Relaxed crystal structures

GaMoTe2 (Cmmm), relaxed in r2SCAN+rVV10:
{"group": "Cmmm", "cell": {"a": 3.536, "b": 15.743, "c": 3.825}, "sites": [["Ga", "2a", 0, 0, 0], ["Mo", "2c", 0.5, 0, 0.5], ["Te", "4j", 0, 0.1394, 0.5]]}

GaMoTe2 (P-1), relaxed in r2SCAN+rVV10:
{"group": "P-1", "cell": {"a": 7.318, "b": 7.468, "c": 8.335, "alpha": 92.69, "beta": 87.51, "gamma": 119.8}, "sites": [["Mo", "2i", 0.3155, 0.3115, 0.0054], ["Mo", "2i", 0.7537, 0.3271, 0.0154], ["Te", "2i", 0.5788, 0.4439, 0.2566], ["Te", "2i", 0.0728, 0.404, 0.2199], ["Te", "2i", 0.5704, 0.9397, 0.176], ["Te", "2i", 0.083, 0.9118, 0.1476], ["Ga", "2i", 0.2024, 0.1417, 0.581], ["Ga", "2i", 0.7637, 0.1983, 0.5767]]}

GaMoTe2 (C2/m), relaxed in r2SCAN+rVV10:
{"group": "C2/m", "cell": {"a": 20.488, "b": 4.451, "c": 17.004, "beta": 82.69}, "sites": [["Mo", "4i", 0.2651, 0, 0.0857], ["Mo", "4i", 0.1783, 0, -0.017], ["Mo", "4i", 0.3065, 0, 0.9314], ["Te", "4i", 0.4026, 0, 0.0375], ["Te", "4i", 0.1298, 0, 0.1465], ["Te", "4i", 0.2172, 0, 0.818], ["Ga", "4i", 0.9969, 0, 0.572], ["Ga", "4i", 0.3334, 0, 0.5653], ["Ga", "4i", 0.6604, 0, 0.5774], ["Te", "4i", 0.1018, 0, 0.6482], ["Te", "4i", 0.4374, 0, 0.6421], ["Te", "4i", 0.7744, 0, 0.6341]]}

GaMoTe2 (P-1), relaxed in r2SCAN+rVV10:
{"group": "P-1", "cell": {"a": 13.958, "b": 10.792, "c": 17.66, "alpha": 84.38, "beta": 92.57, "gamma": 124.09}, "sites": [["Mo", "2i", 0.0972, 0.0193, 0.0842], ["Mo", "2i", 0.4305, 0.0205, 0.0838], ["Mo", "2i", 0.7643, 0.0208, 0.0853], ["Mo", "2i", 0.0125, 0.8407, 0.9741], ["Mo", "2i", 0.3458, 0.8397, 0.9751], ["Mo", "2i", 0.6796, 0.8414, 0.9756], ["Mo", "2i", 0.1397, 0.138, 0.9419], ["Mo", "2i", 0.4724, 0.1365, 0.9408], ["Mo", "2i", 0.8066, 0.138, 0.9424], ["Te", "2i", 0.2319, 0.3328, 0.0573], ["Te", "2i", 0.5649, 0.3339, 0.0553], ["Te", "2i", 0.8986, 0.3338, 0.0573], ["Te", "2i", 0.9645, 0.7101, 0.1239], ["Te", "2i", 0.2983, 0.7117, 0.125], ["Te", "2i", 0.6323, 0.7122, 0.1257], ["Te", "2i", 0.0521, 0.9553, 0.8222], ["Te", "2i", 0.3845, 0.9488, 0.8227], ["Te", "2i", 0.7187, 0.9538, 0.8234], ["Ga", "2i", -0.0026, -0.0135, 0.5684], ["Ga", "2i", 0.1076, 0.4343, 0.5696], ["Ga", "2i", 0.2184, 0.8729, 0.5683], ["Ga", "2i", 0.3316, 0.3277, 0.5674], ["Ga", "2i", 0.4388, 0.7603, 0.5708], ["Ga", "2i", 0.553, 0.2125, 0.5667], ["Ga", "2i", 0.6607, 0.6467, 0.5699], ["Ga", "2i", 0.774, 0.0985, 0.569], ["Ga", "2i", 0.883, 0.5365, 0.5682], ["Te", "2i", 0.1395, 0.2324, 0.6406], ["Te", "2i", 0.2496, 0.6741, 0.6453], ["Te", "2i", 0.3602, 0.1231, 0.6371], ["Te", "2i", 0.4731, 0.5635, 0.6458], ["Te", "2i", 0.5815, 0.0093, 0.6394], ["Te", "2i", 0.6945, 0.4495, 0.6442], ["Te", "2i", 0.8052, 0.8946, 0.6389], ["Te", "2i", 0.9162, 0.3392, 0.6442], ["Te", "2i", 0.0263, 0.7816, 0.6396]]}

GaMoTe2 (F-43m), relaxed in r2SCAN+rVV10:
{"group": "F-43m", "cell": {"a": 14.964}, "sites": [["Mo", "24f", 0.1281, 0, 0], ["Ga", "24f", 0.2969, 0, 0], ["Te", "16e", 0.1296, 0.1296, 0.1296], ["Te", "16e", 0.8696, 0.8696, 0.8696], ["Te", "16e", 0.395, 0.395, 0.395]]}

GaMoTe2 (P-1), relaxed in r2SCAN+rVV10:
{"group": "P-1", "cell": {"a": 13.584, "b": 12.158, "c": 16.83, "alpha": 83.08, "beta": 80.27, "gamma": 61.51}, "sites": [["Mo", "2i", 0.1446, 0.8575, -0.0021], ["Mo", "2i", 0.4772, 0.8575, -0.0005], ["Mo", "2i", 0.8117, 0.8572, -0.0026], ["Mo", "2i", 0.0396, 0.0627, 0.0814], ["Mo", "2i", 0.3725, 0.0641, 0.0807], ["Mo", "2i", 0.7063, 0.0626, 0.0805], ["Mo", "2i", 0.0653, 0.08, 0.922], ["Mo", "2i", 0.3991, 0.0789, 0.9213], ["Mo", "2i", 0.7332, 0.0795, 0.9208], ["Te", "2i", 0.9526, 0.3038, 0.0052], ["Te", "2i", 0.2867, 0.3039, 0.0029], ["Te", "2i", 0.6201, 0.3035, 0.0035], ["Te", "2i", 0.1204, 0.83, 0.1678], ["Te", "2i", 0.4518, 0.8337, 0.1686], ["Te", "2i", 0.7895, 0.8291, 0.1662], ["Te", "2i", 0.1761, 0.8667, 0.8285], ["Te", "2i", 0.5116, 0.8622, 0.8307], ["Te", "2i", 0.8432, 0.8659, 0.8275], ["Ga", "2i", 0.0949, 0.9522, 0.519], ["Ga", "2i", 0.0954, 0.2855, 0.52], ["Ga", "2i", 0.0948, 0.6191, 0.5175], ["Ga", "2i", 0.3506, 0.9761, 0.5799], ["Ga", "2i", 0.3517, 0.314, 0.5789], ["Ga", "2i", 0.3527, 0.6434, 0.5765], ["Ga", "2i", 0.3683, 0.9939, 0.4347], ["Ga", "2i", 0.3706, 0.3295, 0.4333], ["Ga", "2i", 0.3712, 0.6604, 0.4305], ["Te", "2i", 0.1272, 0.085, 0.619], ["Te", "2i", 0.1285, 0.4194, 0.6181], ["Te", "2i", 0.1294, 0.7504, 0.6167], ["Te", "2i", 0.248, 0.9, 0.385], ["Te", "2i", 0.2501, 0.2326, 0.3871], ["Te", "2i", 0.2486, 0.5667, 0.3837], ["Te", "2i", 0.431, 0.7536, 0.6579], ["Te", "2i", 0.4325, 0.09, 0.6545], ["Te", "2i", 0.4289, 0.4258, 0.6606]]}

MoTe (P63/m), no spin, relaxed in r2SCAN+rVV10:
{"group": "P6_3/m", "cell": {"a": 9.098, "c": 4.55}, "sites": [["Mo", "6h", 0.1355, 0.1884, 0.25], ["Te", "6h", 0.3987, 0.1121, 0.25]]}

GaMoTe2 (C2/m), relaxed in r2SCAN+rVV10:
{"group": "C2/m", "cell": {"a": 22.869, "b": 4.449, "c": 18.316, "beta": 57.19}, "sites": [["Mo", "4i", 0.8276, 0, -0.0345], ["Mo", "4i", 0.6965, 0, 0.0983], ["Mo", "4i", 0.7254, 0, 0.9372], ["Te", "4i", 0.8635, 0, 0.7919], ["Te", "4i", 0.8016, 0, 0.1351], ["Te", "4i", 0.5836, 0, 0.0755], ["Ga", "4i", 0.042, 0, 0.5209], ["Ga", "4i", 0.6437, 0, 0.5909], ["Ga", "4i", 0.7167, 0, 0.4326], ["Te", "4i", 0.5177, 0, 0.6208], ["Te", "4i", 0.1741, 0, 0.3867], ["Te", "4i", 0.1473, 0, 0.6748]]}

GaMoTe2 (C2/m), relaxed in r2SCAN+rVV10:
{"group": "C2/m", "cell": {"a": 20.358, "b": 4.448, "c": 48.621, "beta": 95.33}, "sites": [["Mo", "4i", 0.2704, 0, 0.0316], ["Mo", "4i", 0.1767, 0, 0.989], ["Mo", "4i", 0.3029, 0, 0.9798], ["Te", "4i", 0.4064, 0, 0.0227], ["Te", "4i", 0.136, 0, 0.0429], ["Te", "4i", 0.2065, 0, 0.9333], ["Mo", "4i", 0.0512, 0, 0.1859], ["Mo", "4i", 0.9535, 0, 0.1459], ["Mo", "4i", 0.0782, 0, 0.1337], ["Mo", "4i", 0.5036, 0, 0.1241], ["Mo", "4i", 0.6017, 0, 0.1644], ["Mo", "4i", 0.4771, 0, 0.1767], ["Te", "4i", 0.186, 0, 0.175], ["Te", "4i", 0.9203, 0, 0.2012], ["Te", "4i", 0.9768, 0, 0.0893], ["Te", "4i", 0.3694, 0, 0.1354], ["Te", "4i", 0.6355, 0, 0.1095], ["Te", "4i", 0.5781, 0, 0.2205], ["Ga", "4i", 0.195, 0, 0.3542], ["Ga", "4i", 0.5262, 0, 0.3564], ["Ga", "4i", 0.8619, 0, 0.3546], ["Ga", "4i", 0.175, 0, 0.3044], ["Ga", "4i", 0.5059, 0, 0.3068], ["Ga", "4i", 0.8417, 0, 0.3046], ["Te", "4i", 0.3155, 0, 0.3791], ["Te", "4i", 0.6491, 0, 0.3789], ["Te", "4i", 0.9812, 0, 0.3811], ["Te", "4i", 0.0516, 0, 0.2828], ["Te", "4i", 0.3874, 0, 0.2799], ["Te", "4i", 0.721, 0, 0.2798], ["Ga", "4i", 0.0101, 0, 0.5249], ["Ga", "4i", 0.3431, 0, 0.5249], ["Ga", "4i", 0.6769, 0, 0.5249], ["Te", "4i", 0.1311, 0, 0.5494], ["Te", "4i", 0.4641, 0, 0.5494], ["Te", "4i", 0.7977, 0, 0.5496]]}

GaMoTe2 (P1), relaxed in r2SCAN+rVV10:
{"group": "P1", "cell": {"a": 13.95, "b": 10.755, "c": 17.896, "alpha": 90.11, "beta": 81.2, "gamma": 124.14}, "sites": [["Mo", "1a", 0.0985, 0.035, 0.0845], ["Mo", "1a", 0.432, 0.0346, 0.0837], ["Mo", "1a", 0.7655, 0.0359, 0.0834], ["Mo", "1a", 0.9487, 0.9989, 0.9153], ["Mo", "1a", 0.6156, 1.0002, 0.9146], ["Mo", "1a", 0.282, 0.9998, 0.9158], ["Mo", "1a", 0.0422, 0.8572, 0.9755], ["Mo", "1a", 0.3765, 0.8585, 0.9739], ["Mo", "1a", 0.7095, 0.8581, 0.9745], ["Mo", "1a", 1.005, 0.1771, 0.024], ["Mo", "1a", 0.6717, 0.1773, 0.0239], ["Mo", "1a", 0.3374, 0.1761, 0.0254], ["Mo", "1a", 0.1786, 0.1562, 0.9413], ["Mo", "1a", 0.5124, 0.1581, 0.9415], ["Mo", "1a", 0.8458, 0.1574, 0.9406], ["Mo", "1a", 0.8685, 0.8781, 0.0584], ["Mo", "1a", 0.5355, 0.8782, 0.0575], ["Mo", "1a", 0.2016, 0.8765, 0.0579], ["Te", "1a", 0.2405, 0.3501, 0.056], ["Te", "1a", 0.5737, 0.3501, 0.0569], ["Te", "1a", 0.9081, 0.3511, 0.0552], ["Te", "1a", 0.8061, 0.6837, 0.944], ["Te", "1a", 0.4739, 0.685, 0.9424], ["Te", "1a", 0.14, 0.6842, 0.9427], ["Te", "1a", 0.955, 0.7241, 0.1254], ["Te", "1a", 0.2888, 0.723, 0.1235], ["Te", "1a", 0.622, 0.7247, 0.1245], ["Te", "1a", 0.0923, 0.3098, 0.8739], ["Te", "1a", 0.759, 0.3112, 0.8741], ["Te", "1a", 0.4253, 0.3114, 0.8758], ["Te", "1a", 0.1213, 0.9712, 0.8232], ["Te", "1a", 0.4563, 0.9782, 0.8223], ["Te", "1a", 0.7893, 0.9744, 0.8222], ["Te", "1a", 0.9256, 0.0627, 0.1764], ["Te", "1a", 0.5924, 0.0617, 0.1759], ["Te", "1a", 0.2575, 0.0563, 0.1772], ["Ga", "1a", -0.0121, -0.1277, 0.5687], ["Ga", "1a", 0.0997, 0.3277, 0.5687], ["Ga", "1a", 0.2083, 0.7605, 0.5684], ["Ga", "1a", 0.3208, 0.2107, 0.5694], ["Ga", "1a", 0.4299, 0.647, 0.5677], ["Ga", "1a", 0.5453, 0.0984, 0.5677], ["Ga", "1a", 0.6498, 0.5347, 0.5685], ["Ga", "1a", 0.7707, -0.0121, 0.5677], ["Ga", "1a", 0.8744, 0.4329, 0.5684], ["Ga", "1a", 0.0275, -0.0995, 0.431], ["Ga", "1a", 0.1388, 0.3561, 0.4312], ["Ga", "1a", 0.2473, 0.7884, 0.4303], ["Ga", "1a", 0.36, 0.2395, 0.4319], ["Ga", "1a", 0.4695, 0.6757, 0.4299], ["Ga", "1a", 0.5838, 0.1262, 0.43], ["Ga", "1a", 0.6892, 0.5626, 0.4304], ["Ga", "1a", 0.8095, 0.016, 0.4304], ["Ga", "1a", 0.9136, 0.4601, 0.4301], ["Te", "1a", 0.1087, 0.1194, 0.639], ["Te", "1a", 0.2232, 0.5634, 0.6449], ["Te", "1a", 0.3335, 0.0049, 0.639], ["Te", "1a", 0.442, 0.4481, 0.6451], ["Te", "1a", 0.5581, -0.1082, 0.637], ["Te", "1a", 0.664, 0.3361, 0.6444], ["Te", "1a", 0.7763, 0.7777, 0.6401], ["Te", "1a", 0.8883, 0.2312, 0.6415], ["Te", "1a", -0.0008, 0.6706, 0.644], ["Te", "1a", 0.1885, 0.177, 0.3615], ["Te", "1a", 0.3056, 0.6221, 0.3538], ["Te", "1a", 0.411, 0.0626, 0.3604], ["Te", "1a", 0.5246, 0.5059, 0.3543], ["Te", "1a", 0.637, -0.051, 0.3603], ["Te", "1a", 0.7468, 0.3954, 0.354], ["Te", "1a", 0.8568, 0.8348, 0.3591], ["Te", "1a", 0.9701, 0.2891, 0.3569], ["Te", "1a", 0.0811, 0.7292, 0.3551]]}

GaMoTe2 (Pnnm), relaxed in r2SCAN+rVV10:
{"group": "Pnnm", "cell": {"a": 11.512, "b": 13.243, "c": 8.226}, "sites": [["Ga", "4g", 0.1078, 0.0768, 0], ["Ga", "8h", 0.0923, 0.5463, 0.2432], ["Mo", "4e", 0, 0, 0.2659], ["Mo", "4g", 0.3522, 0.5613, 0], ["Mo", "4g", 0.4249, 0.3698, 0], ["Te", "4g", 0.1361, 0.6666, 0], ["Te", "4g", 0.3364, 0.1548, 0], ["Te", "8h", 0.0792, 0.2011, 0.2736], ["Te", "8h", 0.2219, 0.9183, 0.2481]]}
